Relaxed structures from a DFT study of the fcc Ir(111) / 12.1 H atoms per nm² / fcc Ir(111) junction

They can include metastable forms and reference structures, such as a clean host or a free molecule. Learned potentials proposed many of the starting structures, and made any amorphous part.

The stack (H7Ir88), relaxed in r2SCAN under constraints:
95
Lattice="8.1564 0 0 -4.0782 7.0637 0 0 0 34" pbc="T T F"
Ir 0 1.57 6.5
Ir 2.719 1.57 6.5
Ir 5.438 1.57 6.5
Ir -1.359 3.924 6.5
Ir 1.359 3.924 6.5
Ir 4.078 3.924 6.5
Ir -2.719 6.279 6.5
Ir 0 6.279 6.5
Ir 2.719 6.279 6.5
Ir 1.359 0.785 8.72
Ir 4.078 0.785 8.72
Ir 6.797 0.785 8.72
Ir 0 3.139 8.72
Ir 2.719 3.139 8.72
Ir 5.438 3.139 8.72
Ir -1.359 5.494 8.72
Ir 1.359 5.494 8.72
Ir 4.078 5.494 8.72
Ir 2.717 0.005 10.934
Ir 5.436 0.006 10.946
Ir 8.154 0.001 10.911
Ir -1.358 2.356 10.915
Ir 1.357 2.356 10.92
Ir 4.077 2.359 10.91
Ir -2.719 4.707 10.917
Ir 0 4.704 10.911
Ir 2.718 4.709 10.915
Ir 2.721 1.563 13.139
Ir -2.715 6.279 13.134
Ir -0.009 6.279 13.135
Ir 2.713 6.283 13.139
Ir -0.002 1.567 13.159
Ir 5.438 1.572 13.155
Ir -1.36 3.927 13.15
Ir 1.354 3.925 13.156
Ir 4.081 3.924 13.154
Ir 2.735 3.154 15.342
Ir 1.363 5.49 15.337
Ir 4.089 5.488 15.316
Ir 1.374 0.764 15.385
Ir 4.079 0.786 15.384
Ir 6.798 0.775 15.388
Ir -0.007 3.14 15.385
Ir 5.436 3.16 15.373
Ir -1.362 5.493 15.372
H 3.891 5.421 17.057
H 2.697 3.42 17.159
H 1.627 5.355 17.152
Ir 6.78 2.341 17.58
Ir 1.33 2.352 17.623
Ir 4.116 2.365 17.599
Ir -0.012 4.7 17.599
Ir -1.331 7.043 17.575
Ir 4.055 7.033 17.588
Ir 1.378 7.063 17.624
H -1.63 4.055 18.033
H 4.393 3.939 18.136
H -2.689 5.973 18.057
H 2.699 4.708 19.016
Ir 0.011 1.551 19.828
Ir 2.71 1.567 19.822
Ir 5.436 1.562 19.83
Ir 1.323 3.885 19.844
Ir 0.001 6.269 19.825
Ir 2.722 6.303 19.842
Ir -1.361 3.917 19.879
Ir 4.115 3.898 19.888
Ir -2.718 6.256 19.87
Ir 1.363 0.78 22.085
Ir 4.083 0.771 22.065
Ir 6.799 0.775 22.085
Ir 0.005 3.121 22.099
Ir 2.715 3.123 22.088
Ir 5.448 3.122 22.092
Ir -1.353 5.482 22.071
Ir 1.364 5.481 22.071
Ir 4.08 5.48 22.066
Ir 1.362 2.341 24.275
Ir 4.081 2.341 24.275
Ir 6.8 2.341 24.275
Ir 0.003 4.696 24.275
Ir 2.722 4.696 24.275
Ir 5.44 4.696 24.275
Ir -1.357 7.05 24.275
Ir 1.362 7.05 24.275
Ir 4.081 7.05 24.275
Ir 0.003 1.556 26.495
Ir 2.722 1.556 26.495
Ir 5.44 1.556 26.495
Ir -1.357 3.911 26.495
Ir 1.362 3.911 26.495
Ir 4.081 3.911 26.495
Ir -2.716 6.265 26.495
Ir 0.003 6.265 26.495
Ir 2.722 6.265 26.495

The stack (H7Ir88), relaxed in r2SCAN under constraints:
95
Lattice="8.1564 0 0 -4.0782 7.0637 0 0 0 34" pbc="T T F"
Ir 0 1.57 6.5
Ir 2.719 1.57 6.5
Ir 5.438 1.57 6.5
Ir -1.359 3.924 6.5
Ir 1.359 3.924 6.5
Ir 4.078 3.924 6.5
Ir -2.719 6.279 6.5
Ir 0 6.279 6.5
Ir 2.719 6.279 6.5
Ir 1.359 0.785 8.72
Ir 4.078 0.785 8.72
Ir 6.797 0.785 8.72
Ir 0 3.139 8.72
Ir 2.719 3.139 8.72
Ir 5.438 3.139 8.72
Ir -1.359 5.494 8.72
Ir 1.359 5.494 8.72
Ir 4.078 5.494 8.72
Ir 2.716 0.003 10.935
Ir 5.438 0.004 10.931
Ir 8.154 0 10.913
Ir -1.358 2.356 10.916
Ir 1.357 2.355 10.918
Ir 4.077 2.359 10.911
Ir 0 4.704 10.912
Ir 2.718 4.708 10.918
Ir 5.437 4.706 10.92
Ir 2.718 1.561 13.139
Ir 5.436 1.565 13.14
Ir -2.716 6.279 13.135
Ir -0.005 6.279 13.123
Ir 2.711 6.283 13.129
Ir -0.001 1.568 13.159
Ir -1.359 3.924 13.152
Ir 1.353 3.922 13.156
Ir 4.081 3.924 13.156
Ir 2.721 3.148 15.348
Ir 1.361 5.493 15.337
Ir 4.045 5.504 15.331
Ir 1.372 0.774 15.388
Ir 4.07 0.787 15.381
Ir 6.794 0.779 15.384
Ir 0 3.135 15.403
Ir 5.442 3.106 15.38
Ir -1.325 5.509 15.381
H -2.692 4.694 16.228
H 3.768 5.476 17.08
H 2.716 3.419 17.161
H 1.554 5.329 17.172
Ir 5.448 0 17.617
Ir 8.112 0.002 17.596
Ir -1.359 2.378 17.615
Ir 1.337 2.356 17.631
Ir 4.131 2.358 17.615
Ir -0.059 4.673 17.627
Ir -1.331 7.04 17.588
H 4.461 3.929 18.135
H -2.719 5.982 18.052
H 2.713 4.707 19.012
Ir 0.016 1.552 19.829
Ir 2.718 1.564 19.824
Ir 5.448 1.563 19.828
Ir -1.35 3.908 19.837
Ir 1.329 3.884 19.841
Ir 0 6.255 19.819
Ir 2.723 6.299 19.84
Ir 4.131 3.898 19.881
Ir -2.71 6.247 19.863
Ir 1.366 0.778 22.08
Ir 4.084 0.769 22.062
Ir 6.802 0.775 22.081
Ir 0 3.126 22.088
Ir 2.719 3.121 22.083
Ir 5.447 3.122 22.088
Ir -1.355 5.48 22.066
Ir 1.365 5.479 22.066
Ir 4.08 5.477 22.06
Ir 1.363 2.34 24.269
Ir 4.082 2.34 24.269
Ir 6.8 2.34 24.269
Ir 0.003 4.695 24.269
Ir 2.722 4.695 24.269
Ir 5.441 4.695 24.269
Ir -1.356 7.049 24.269
Ir 1.363 7.049 24.269
Ir 4.082 7.049 24.269
Ir 0.003 1.555 26.489
Ir 2.722 1.555 26.489
Ir 5.441 1.555 26.489
Ir -1.356 3.91 26.489
Ir 1.363 3.91 26.489
Ir 4.082 3.91 26.489
Ir -2.715 6.264 26.489
Ir 0.003 6.264 26.489
Ir 2.722 6.264 26.489

The stack (H7Ir88), relaxed in r2SCAN under constraints:
95
Lattice="8.1564 0 0 -4.0782 7.0637 0 0 0 34" pbc="T T F"
Ir 0 1.57 6.5
Ir 2.719 1.57 6.5
Ir 5.438 1.57 6.5
Ir -1.359 3.924 6.5
Ir 1.359 3.924 6.5
Ir 4.078 3.924 6.5
Ir -2.719 6.279 6.5
Ir 0 6.279 6.5
Ir 2.719 6.279 6.5
Ir 1.359 0.785 8.72
Ir 4.078 0.785 8.72
Ir 6.797 0.785 8.72
Ir 0 3.139 8.72
Ir 2.719 3.139 8.72
Ir 5.438 3.139 8.72
Ir -1.359 5.494 8.72
Ir 1.359 5.494 8.72
Ir 4.078 5.494 8.72
Ir 2.723 0.001 10.912
Ir 5.436 0.001 10.918
Ir 1.36 2.355 10.92
Ir 4.078 2.352 10.916
Ir 6.796 2.351 10.911
Ir 0.001 4.709 10.917
Ir 2.714 4.706 10.911
Ir 5.434 4.706 10.931
Ir 4.078 7.06 10.94
Ir -0.003 1.565 13.136
Ir -1.368 3.927 13.129
Ir 4.079 3.926 13.139
Ir -2.715 6.273 13.131
Ir 2.721 6.281 13.14
Ir 2.715 1.567 13.151
Ir 5.435 1.569 13.158
Ir 1.358 3.921 13.155
Ir -0.005 6.278 13.152
Ir -0.035 3.174 15.33
Ir 1.34 5.488 15.35
Ir 1.353 0.743 15.371
Ir 4.071 0.777 15.394
Ir 6.806 0.784 15.387
Ir 5.44 3.149 15.383
Ir 2.746 3.157 15.371
Ir -1.365 5.499 15.376
Ir 4.07 5.501 15.381
H 1.376 2.351 16.205
H -0.174 3.479 17.069
H 1.109 5.353 17.159
Ir 5.415 0.018 17.624
Ir -1.371 2.405 17.593
Ir 4.085 2.367 17.596
Ir -2.686 4.725 17.599
Ir 2.753 4.676 17.613
Ir -4.055 7.049 17.58
Ir -1.349 6.998 17.583
H 2.493 1.661 18.035
H 0.254 1.713 18.052
H 1.514 3.654 18.129
H -0.018 4.727 18.99
Ir 5.456 1.568 19.826
Ir -1.381 3.915 19.831
Ir 4.085 3.923 19.826
Ir -2.709 6.281 19.81
Ir 0.01 6.322 19.833
Ir 2.716 6.287 19.823
Ir 0.02 1.58 19.865
Ir 2.726 1.575 19.876
Ir 1.396 3.905 19.883
Ir 1.372 0.786 22.064
Ir 4.095 0.787 22.095
Ir 6.802 0.785 22.081
Ir 0.012 3.146 22.061
Ir 2.739 3.141 22.089
Ir 5.447 3.143 22.079
Ir -1.347 5.498 22.066
Ir 1.371 5.504 22.084
Ir 4.092 5.498 22.062
Ir 0.012 0.003 24.269
Ir 2.73 0.003 24.269
Ir 5.449 0.003 24.269
Ir -1.348 2.358 24.269
Ir 1.371 2.358 24.269
Ir 4.09 2.358 24.269
Ir -2.707 4.712 24.269
Ir 0.012 4.712 24.269
Ir 2.73 4.712 24.269
Ir 0.012 1.573 26.489
Ir 2.73 1.573 26.489
Ir 5.449 1.573 26.489
Ir -1.348 3.927 26.489
Ir 1.371 3.927 26.489
Ir 4.09 3.927 26.489
Ir -2.707 6.282 26.489
Ir 0.012 6.282 26.489
Ir 2.73 6.282 26.489

The stack (H7Ir88), relaxed in r2SCAN under constraints:
95
Lattice="8.1564 0 0 -4.0782 7.0637 0 0 0 34" pbc="T T F"
Ir 0 1.57 6.5
Ir 2.719 1.57 6.5
Ir 5.438 1.57 6.5
Ir -1.359 3.924 6.5
Ir 1.359 3.924 6.5
Ir 4.078 3.924 6.5
Ir -2.719 6.279 6.5
Ir 0 6.279 6.5
Ir 2.719 6.279 6.5
Ir 1.359 0.785 8.72
Ir 4.078 0.785 8.72
Ir 6.797 0.785 8.72
Ir 0 3.139 8.72
Ir 2.719 3.139 8.72
Ir 5.438 3.139 8.72
Ir -1.359 5.494 8.72
Ir 1.359 5.494 8.72
Ir 4.078 5.494 8.72
Ir 2.716 0.004 10.934
Ir 5.441 0.009 10.938
Ir 8.155 0 10.913
Ir -1.357 2.357 10.917
Ir 1.357 2.355 10.919
Ir 4.076 2.358 10.909
Ir 0 4.704 10.911
Ir 2.717 4.709 10.918
Ir 5.437 4.706 10.917
Ir 2.719 1.56 13.14
Ir -2.715 6.279 13.136
Ir -0.001 6.282 13.123
Ir 2.71 6.281 13.136
Ir -0.004 1.565 13.16
Ir 5.433 1.57 13.155
Ir -1.357 3.921 13.152
Ir 1.352 3.921 13.159
Ir 4.081 3.922 13.155
Ir 2.733 3.151 15.346
Ir -1.379 5.479 15.339
Ir 1.358 5.487 15.337
Ir 4.072 5.487 15.315
Ir 1.363 0.765 15.386
Ir 4.072 0.783 15.387
Ir 6.785 0.771 15.393
Ir -0.007 3.126 15.397
Ir 5.433 3.143 15.378
H -1.59 5.239 17.078
H 1.614 5.365 17.135
H 3.886 5.436 17.06
H 2.707 3.418 17.164
Ir 1.34 2.345 17.626
Ir -1.368 2.369 17.611
Ir 4.138 2.371 17.603
Ir -1.345 7.062 17.606
Ir 1.365 7.056 17.625
Ir 4.022 7.053 17.586
Ir -0.014 4.638 17.652
H 4.475 3.933 18.142
H -2.816 6.001 18.131
H 2.718 4.704 19.02
Ir 0.014 1.547 19.834
Ir 2.722 1.559 19.83
Ir 5.448 1.56 19.831
Ir 1.332 3.882 19.847
Ir 0.003 6.252 19.835
Ir 2.724 6.297 19.848
Ir -1.347 3.898 19.856
Ir 4.134 3.894 19.889
Ir -2.71 6.246 19.89
Ir 1.366 0.779 22.093
Ir 4.085 0.766 22.07
Ir 6.802 0.772 22.09
Ir 0.002 3.121 22.099
Ir 2.72 3.116 22.088
Ir 5.448 3.118 22.097
Ir -1.355 5.477 22.077
Ir 1.366 5.474 22.076
Ir 4.079 5.473 22.073
Ir 1.364 2.337 24.279
Ir 4.083 2.337 24.279
Ir 6.802 2.337 24.279
Ir 0.005 4.691 24.279
Ir 2.724 4.691 24.279
Ir 5.442 4.691 24.279
Ir -1.355 7.046 24.279
Ir 1.364 7.046 24.279
Ir 4.083 7.046 24.279
Ir 0.005 1.552 26.499
Ir 2.724 1.552 26.499
Ir 5.442 1.552 26.499
Ir -1.355 3.907 26.499
Ir 1.364 3.907 26.499
Ir 4.083 3.907 26.499
Ir -2.714 6.261 26.499
Ir 0.005 6.261 26.499
Ir 2.724 6.261 26.499

The stack (H7Ir88), relaxed in r2SCAN under constraints:
95
Lattice="8.1564 0 0 -4.0782 7.0637 0 0 0 34" pbc="T T F"
Ir 0 1.57 6.5
Ir 2.719 1.57 6.5
Ir 5.438 1.57 6.5
Ir -1.359 3.924 6.5
Ir 1.359 3.924 6.5
Ir 4.078 3.924 6.5
Ir -2.719 6.279 6.5
Ir 0 6.279 6.5
Ir 2.719 6.279 6.5
Ir 1.359 0.785 8.72
Ir 4.078 0.785 8.72
Ir 6.797 0.785 8.72
Ir 0 3.139 8.72
Ir 2.719 3.139 8.72
Ir 5.438 3.139 8.72
Ir -1.359 5.494 8.72
Ir 1.359 5.494 8.72
Ir 4.078 5.494 8.72
Ir 2.721 0 10.912
Ir 5.435 0 10.92
Ir 1.361 2.355 10.916
Ir 4.078 2.351 10.918
Ir 6.793 2.354 10.909
Ir -0.001 4.709 10.918
Ir 2.714 4.707 10.911
Ir 5.428 4.707 10.943
Ir 4.072 7.061 10.93
Ir -0.001 1.561 13.127
Ir -1.368 3.927 13.133
Ir -2.721 6.283 13.13
Ir 2.723 6.278 13.14
Ir 2.715 1.567 13.152
Ir 5.437 1.569 13.16
Ir 1.359 3.922 13.15
Ir 4.074 3.92 13.156
Ir -0.004 6.275 13.153
Ir 0.026 3.102 15.312
Ir 1.366 0.787 15.364
Ir 4.071 0.788 15.391
Ir 6.81 0.782 15.379
Ir 2.714 3.136 15.387
Ir 5.441 3.143 15.389
Ir -1.395 5.513 15.365
Ir 1.403 5.5 15.382
Ir 4.078 5.482 15.386
H 0.004 4.755 16.199
H 0.157 3.006 17.013
Ir -1.336 2.349 17.591
Ir 4.072 2.374 17.596
Ir -2.717 4.73 17.598
Ir 2.711 4.693 17.606
Ir -4.054 7.036 17.592
Ir 1.378 7.048 17.6
Ir -1.402 7.056 17.567
H 2.478 1.761 18.047
H 0.325 1.654 18.12
H 1.311 3.894 18.119
H -1.102 4.101 18.082
H 0.039 5.994 18.06
Ir 5.455 1.574 19.83
Ir 4.084 3.916 19.825
Ir -2.704 6.28 19.828
Ir 2.718 6.279 19.825
Ir 0.033 1.584 19.888
Ir 2.733 1.58 19.876
Ir -1.324 3.937 19.882
Ir 1.383 3.931 19.897
Ir 0.022 6.278 19.877
Ir 1.379 0.785 22.074
Ir 4.104 0.795 22.098
Ir 6.806 0.783 22.091
Ir 0.015 3.141 22.069
Ir 2.744 3.141 22.09
Ir 5.448 3.14 22.09
Ir -1.344 5.5 22.072
Ir 1.379 5.506 22.089
Ir 4.096 5.498 22.07
Ir 0.016 0.003 24.279
Ir 2.735 0.003 24.279
Ir 5.454 0.003 24.279
Ir -1.343 2.357 24.279
Ir 1.375 2.357 24.279
Ir 4.094 2.357 24.279
Ir -2.703 4.712 24.279
Ir 0.016 4.712 24.279
Ir 2.735 4.712 24.279
Ir 0.016 1.572 26.499
Ir 2.735 1.572 26.499
Ir 5.454 1.572 26.499
Ir -1.343 3.927 26.499
Ir 1.375 3.927 26.499
Ir 4.094 3.927 26.499
Ir -2.703 6.281 26.499
Ir 0.016 6.281 26.499
Ir 2.735 6.281 26.499

The stack (H7Ir88), relaxed in r2SCAN under constraints:
95
Lattice="8.1564 0 0 -4.0782 7.0637 0 0 0 34" pbc="T T F"
Ir 0 1.57 6.5
Ir 2.719 1.57 6.5
Ir 5.438 1.57 6.5
Ir -1.359 3.924 6.5
Ir 1.359 3.924 6.5
Ir 4.078 3.924 6.5
Ir -2.719 6.279 6.5
Ir 0 6.279 6.5
Ir 2.719 6.279 6.5
Ir 1.359 0.785 8.72
Ir 4.078 0.785 8.72
Ir 6.797 0.785 8.72
Ir 0 3.139 8.72
Ir 2.719 3.139 8.72
Ir 5.438 3.139 8.72
Ir -1.359 5.494 8.72
Ir 1.359 5.494 8.72
Ir 4.078 5.494 8.72
Ir 1.358 2.358 10.934
Ir 4.075 2.354 10.94
Ir 6.794 2.355 10.913
Ir -2.718 4.709 10.916
Ir -0.003 4.71 10.919
Ir 2.717 4.712 10.91
Ir -1.36 7.057 10.912
Ir 1.359 7.062 10.918
Ir 4.078 7.061 10.918
Ir 0.004 1.57 13.135
Ir 2.708 1.571 13.137
Ir 5.432 1.576 13.137
Ir 1.36 3.916 13.14
Ir 4.078 3.917 13.143
Ir -1.362 3.923 13.162
Ir -2.717 6.279 13.151
Ir -0.007 6.279 13.157
Ir 2.721 6.275 13.157
Ir 4.081 0.793 15.342
Ir 6.797 0.792 15.31
Ir 1.361 5.514 15.339
Ir 4.081 5.531 15.345
Ir 1.367 0.791 15.377
Ir 0.013 3.119 15.39
Ir 2.717 3.143 15.389
Ir 5.436 3.131 15.393
Ir -1.359 5.5 15.397
H 6.594 0.707 17.055
H 1.317 5.783 17.142
H 4.194 5.854 17.098
H 4.287 0.623 17.18
Ir 1.387 2.309 17.582
Ir 6.77 2.311 17.591
Ir 4.094 2.353 17.622
Ir -2.692 4.724 17.63
Ir -0.026 4.699 17.628
Ir 2.73 4.714 17.627
Ir -1.406 7.03 17.627
H 0.039 1.23 18.056
H 2.883 6.321 18.201
H 5.396 0.006 19.032
Ir 2.716 1.541 19.826
Ir 5.437 1.59 19.846
Ir -1.352 3.896 19.83
Ir 1.353 3.909 19.831
Ir 4.082 3.914 19.842
Ir 0.003 1.529 19.869
Ir -0.04 6.23 19.853
Ir 2.753 6.248 19.917
Ir -2.715 6.261 19.855
Ir 1.36 0.767 22.076
Ir 4.078 0.765 22.076
Ir 6.795 0.765 22.075
Ir 0.002 3.128 22.086
Ir 2.719 3.118 22.071
Ir 5.438 3.125 22.092
Ir -1.365 5.474 22.102
Ir 1.349 5.469 22.1
Ir 4.084 5.472 22.102
Ir 1.357 2.334 24.281
Ir 4.076 2.334 24.281
Ir 6.795 2.334 24.281
Ir -0.002 4.689 24.281
Ir 2.717 4.689 24.281
Ir 5.436 4.689 24.281
Ir -1.361 7.043 24.281
Ir 1.357 7.043 24.281
Ir 4.076 7.043 24.281
Ir -0.002 1.549 26.501
Ir 2.717 1.549 26.501
Ir 5.436 1.549 26.501
Ir -1.361 3.904 26.501
Ir 1.357 3.904 26.501
Ir 4.076 3.904 26.501
Ir -2.721 6.258 26.501
Ir -0.002 6.258 26.501
Ir 2.717 6.258 26.501

The stack (H7Ir88), relaxed in r2SCAN under constraints:
95
Lattice="8.1564 0 0 -4.0782 7.0637 0 0 0 34" pbc="T T F"
Ir 0 1.57 6.5
Ir 2.719 1.57 6.5
Ir 5.438 1.57 6.5
Ir -1.359 3.924 6.5
Ir 1.359 3.924 6.5
Ir 4.078 3.924 6.5
Ir -2.719 6.279 6.5
Ir 0 6.279 6.5
Ir 2.719 6.279 6.5
Ir 1.359 0.785 8.72
Ir 4.078 0.785 8.72
Ir 6.797 0.785 8.72
Ir 0 3.139 8.72
Ir 2.719 3.139 8.72
Ir 5.438 3.139 8.72
Ir -1.359 5.494 8.72
Ir 1.359 5.494 8.72
Ir 4.078 5.494 8.72
Ir 2.722 0.001 10.913
Ir 5.435 0 10.919
Ir 1.36 2.354 10.917
Ir 4.078 2.351 10.92
Ir 6.794 2.352 10.91
Ir -2.719 4.709 10.938
Ir 0.001 4.708 10.919
Ir 2.715 4.705 10.913
Ir 4.073 7.06 10.932
Ir -0.003 1.557 13.131
Ir -1.366 3.919 13.141
Ir 4.086 3.926 13.139
Ir -2.723 6.279 13.132
Ir 2.721 6.276 13.142
Ir 2.715 1.564 13.152
Ir 5.436 1.566 13.161
Ir 1.355 3.923 13.154
Ir -0.005 6.272 13.152
Ir 0.013 3.085 15.334
Ir 2.706 3.123 15.334
Ir 1.356 0.769 15.367
Ir 4.069 0.777 15.389
Ir 6.807 0.779 15.39
Ir 5.443 3.141 15.392
Ir -1.396 5.503 15.373
Ir 1.39 5.507 15.374
Ir 4.079 5.48 15.387
H 0.009 4.717 16.206
H 0.221 2.812 17.076
H 2.434 3.089 17.089
Ir 0.022 0.022 17.615
Ir -1.301 2.318 17.615
Ir 4.098 2.349 17.617
Ir -2.724 4.726 17.596
Ir 2.692 4.757 17.634
Ir -1.417 7.045 17.568
Ir 1.369 7.063 17.6
H 2.416 1.649 18.135
H -1.111 4.083 18.06
H 0.029 6.005 18.082
H 1.225 4.075 18.159
Ir 0.018 1.583 19.842
Ir 5.448 1.582 19.832
Ir 4.075 3.92 19.835
Ir -2.72 6.287 19.825
Ir 2.714 6.289 19.828
Ir 2.711 1.586 19.886
Ir -1.328 3.928 19.876
Ir 1.362 3.932 19.91
Ir 0.008 6.283 19.887
Ir 1.373 0.79 22.075
Ir 4.099 0.795 22.104
Ir 6.812 0.795 22.075
Ir 0.013 3.145 22.072
Ir 2.74 3.143 22.092
Ir 5.444 3.143 22.089
Ir -1.349 5.504 22.071
Ir 1.373 5.511 22.093
Ir 4.09 5.503 22.07
Ir 0.014 0.008 24.28
Ir 2.732 0.008 24.28
Ir 5.451 0.008 24.28
Ir -1.346 2.363 24.28
Ir 1.373 2.363 24.28
Ir 4.092 2.363 24.28
Ir -2.705 4.717 24.28
Ir 0.014 4.717 24.28
Ir 2.732 4.717 24.28
Ir 0.014 1.578 26.5
Ir 2.732 1.578 26.5
Ir 5.451 1.578 26.5
Ir -1.346 3.933 26.5
Ir 1.373 3.933 26.5
Ir 4.092 3.933 26.5
Ir -2.705 6.287 26.5
Ir 0.014 6.287 26.5
Ir 2.732 6.287 26.5

The stack (H7Ir88), relaxed in r2SCAN under constraints:
95
Lattice="8.1564 0 0 -4.0782 7.0637 0 0 0 34" pbc="T T F"
Ir 0 1.57 6.5
Ir 2.719 1.57 6.5
Ir 5.438 1.57 6.5
Ir -1.359 3.924 6.5
Ir 1.359 3.924 6.5
Ir 4.078 3.924 6.5
Ir -2.719 6.279 6.5
Ir 0 6.279 6.5
Ir 2.719 6.279 6.5
Ir 1.359 0.785 8.72
Ir 4.078 0.785 8.72
Ir 6.797 0.785 8.72
Ir 0 3.139 8.72
Ir 2.719 3.139 8.72
Ir 5.438 3.139 8.72
Ir -1.359 5.494 8.72
Ir 1.359 5.494 8.72
Ir 4.078 5.494 8.72
Ir 2.718 0.005 10.93
Ir 5.433 0.003 10.938
Ir 8.154 0.001 10.911
Ir -1.358 2.355 10.919
Ir 1.356 2.355 10.918
Ir 4.078 2.359 10.911
Ir -2.719 4.707 10.917
Ir -0.001 4.704 10.913
Ir 2.718 4.707 10.921
Ir 2.721 1.563 13.14
Ir 5.439 1.562 13.145
Ir -2.712 6.281 13.128
Ir -0.008 6.278 13.131
Ir 2.711 6.282 13.131
Ir -0.001 1.568 13.162
Ir -1.357 3.924 13.154
Ir 1.359 3.925 13.155
Ir 4.077 3.921 13.154
Ir 4.115 5.504 15.309
Ir 1.368 0.776 15.382
Ir 4.087 0.792 15.392
Ir 6.792 0.781 15.393
Ir 0.002 3.146 15.4
Ir 2.723 3.101 15.376
Ir 5.445 3.161 15.357
Ir -1.35 5.493 15.369
Ir 1.323 5.522 15.371
H 2.682 4.687 16.198
H 4.257 5.428 17.019
H 5.479 3.461 17.163
Ir 1.38 2.338 17.604
Ir -1.325 2.38 17.644
Ir 4.057 2.378 17.632
Ir -0.042 4.723 17.596
Ir -4.063 7.04 17.594
Ir -1.328 7.029 17.597
Ir 1.338 7.053 17.596
H 1.573 4.064 18.039
H -2.598 5.901 18.122
H 2.682 5.972 18.08
H 3.877 3.977 18.167
Ir 0.005 1.546 19.832
Ir 2.724 1.558 19.831
Ir 5.455 1.57 19.835
Ir -1.348 3.897 19.85
Ir 0.005 6.251 19.827
Ir 1.369 3.898 19.884
Ir 4.084 3.898 19.916
Ir -2.712 6.223 19.88
Ir 2.725 6.24 19.886
Ir 1.369 0.774 22.089
Ir 4.085 0.765 22.071
Ir 6.805 0.775 22.092
Ir -0.001 3.117 22.096
Ir 2.718 3.114 22.096
Ir 5.45 3.119 22.096
Ir -1.351 5.477 22.078
Ir 1.361 5.476 22.075
Ir 4.087 5.477 22.072
Ir 1.365 2.336 24.282
Ir 4.084 2.336 24.282
Ir 6.802 2.336 24.282
Ir 0.005 4.69 24.282
Ir 2.724 4.69 24.282
Ir 5.443 4.69 24.282
Ir -1.354 7.045 24.282
Ir 1.365 7.045 24.282
Ir 4.084 7.045 24.282
Ir 0.005 1.551 26.502
Ir 2.724 1.551 26.502
Ir 5.443 1.551 26.502
Ir -1.354 3.906 26.502
Ir 1.365 3.906 26.502
Ir 4.084 3.906 26.502
Ir -2.713 6.26 26.502
Ir 0.005 6.26 26.502
Ir 2.724 6.26 26.502

The stack (H7Ir88), relaxed in r2SCAN under constraints:
95
Lattice="8.1564 0 0 -4.0782 7.0637 0 0 0 34" pbc="T T F"
Ir 0 1.57 6.5
Ir 2.719 1.57 6.5
Ir 5.438 1.57 6.5
Ir -1.359 3.924 6.5
Ir 1.359 3.924 6.5
Ir 4.078 3.924 6.5
Ir -2.719 6.279 6.5
Ir 0 6.279 6.5
Ir 2.719 6.279 6.5
Ir 1.359 0.785 8.72
Ir 4.078 0.785 8.72
Ir 6.797 0.785 8.72
Ir 0 3.139 8.72
Ir 2.719 3.139 8.72
Ir 5.438 3.139 8.72
Ir -1.359 5.494 8.72
Ir 1.359 5.494 8.72
Ir 4.078 5.494 8.72
Ir 2.724 0.002 10.912
Ir 5.434 0 10.918
Ir 8.152 -0.001 10.934
Ir 1.359 2.354 10.917
Ir 4.076 2.351 10.919
Ir 6.795 2.354 10.915
Ir 0.001 4.709 10.918
Ir 2.715 4.706 10.912
Ir 5.436 4.706 10.933
Ir -0.004 1.561 13.139
Ir -1.368 3.924 13.14
Ir 4.083 3.927 13.14
Ir -2.728 6.274 13.13
Ir 2.722 6.279 13.141
Ir 2.718 1.562 13.155
Ir 5.437 1.569 13.162
Ir 1.359 3.923 13.158
Ir -0.006 6.281 13.157
Ir 1.354 0.788 15.348
Ir -0.009 3.133 15.328
Ir 2.701 3.129 15.336
Ir -1.36 5.486 15.346
Ir 1.342 5.481 15.341
Ir 4.081 0.784 15.396
Ir 6.812 0.786 15.397
Ir 5.449 3.152 15.396
Ir 4.077 5.492 15.389
H 2.492 2.906 17.1
H 0.063 3.177 17.1
H 1.085 5.368 17.139
H 1.322 1.102 17.169
H -1.12 5.328 17.157
Ir -0.004 0.025 17.628
Ir 5.429 0.019 17.625
Ir 4.1 2.33 17.633
Ir -1.333 2.363 17.613
Ir -2.704 4.695 17.624
Ir 2.72 4.694 17.627
Ir 2.756 0.043 17.653
H 1.408 3.738 18.203
H -0.03 4.738 19.028
Ir 0.019 1.581 19.837
Ir 5.461 1.573 19.834
Ir -1.376 3.899 19.841
Ir 4.085 3.922 19.841
Ir -2.708 6.296 19.833
Ir 2.724 6.286 19.832
Ir 2.723 1.576 19.858
Ir 1.39 3.893 19.911
Ir 0.012 6.33 19.856
Ir 1.374 0.795 22.076
Ir 4.089 0.797 22.101
Ir 6.813 0.793 22.077
Ir 0.015 3.15 22.076
Ir 2.739 3.145 22.1
Ir 5.448 3.145 22.091
Ir -1.343 5.504 22.076
Ir 1.372 5.513 22.095
Ir 4.092 5.504 22.072
Ir 0.014 0.01 24.28
Ir 2.732 0.01 24.28
Ir 5.451 0.01 24.28
Ir -1.346 2.364 24.28
Ir 1.373 2.364 24.28
Ir 4.092 2.364 24.28
Ir -2.705 4.719 24.28
Ir 0.014 4.719 24.28
Ir 2.732 4.719 24.28
Ir 0.014 1.58 26.5
Ir 2.732 1.58 26.5
Ir 5.451 1.58 26.5
Ir -1.346 3.934 26.5
Ir 1.373 3.934 26.5
Ir 4.092 3.934 26.5
Ir -2.705 6.289 26.5
Ir 0.014 6.289 26.5
Ir 2.732 6.289 26.5
